Relaxed crystal structures

LiMgInSe3 (Cm), relaxed in r2SCAN+rVV10:
{"group": "Cm", "cell": {"a": 13.907, "b": 4.179, "c": 5.918, "beta": 115.24}, "sites": [["Li", "2a", 0, 0, 0], ["Mg", "2a", 0.3397, 0, 0.3293], ["In", "2a", 0.665, 0, 0.6409], ["Se", "2a", 0.167, 0, 0.9138], ["Se", "2a", 0.4995, 0, 0.2295], ["Se", "2a", 0.8379, 0, 0.5787]]}

LiTlMgSe3 (Cm), relaxed in r2SCAN+rVV10:
{"group": "Cm", "cell": {"a": 14.019, "b": 4.243, "c": 5.918, "beta": 115.09}, "sites": [["Li", "2a", 0, 0, 0], ["Mg", "2a", 0.3404, 0, 0.3302], ["Tl", "2a", 0.6647, 0, 0.638], ["Se", "2a", 0.1672, 0, 0.9238], ["Se", "2a", 0.4961, 0, 0.2181], ["Se", "2a", 0.8419, 0, 0.577]]}
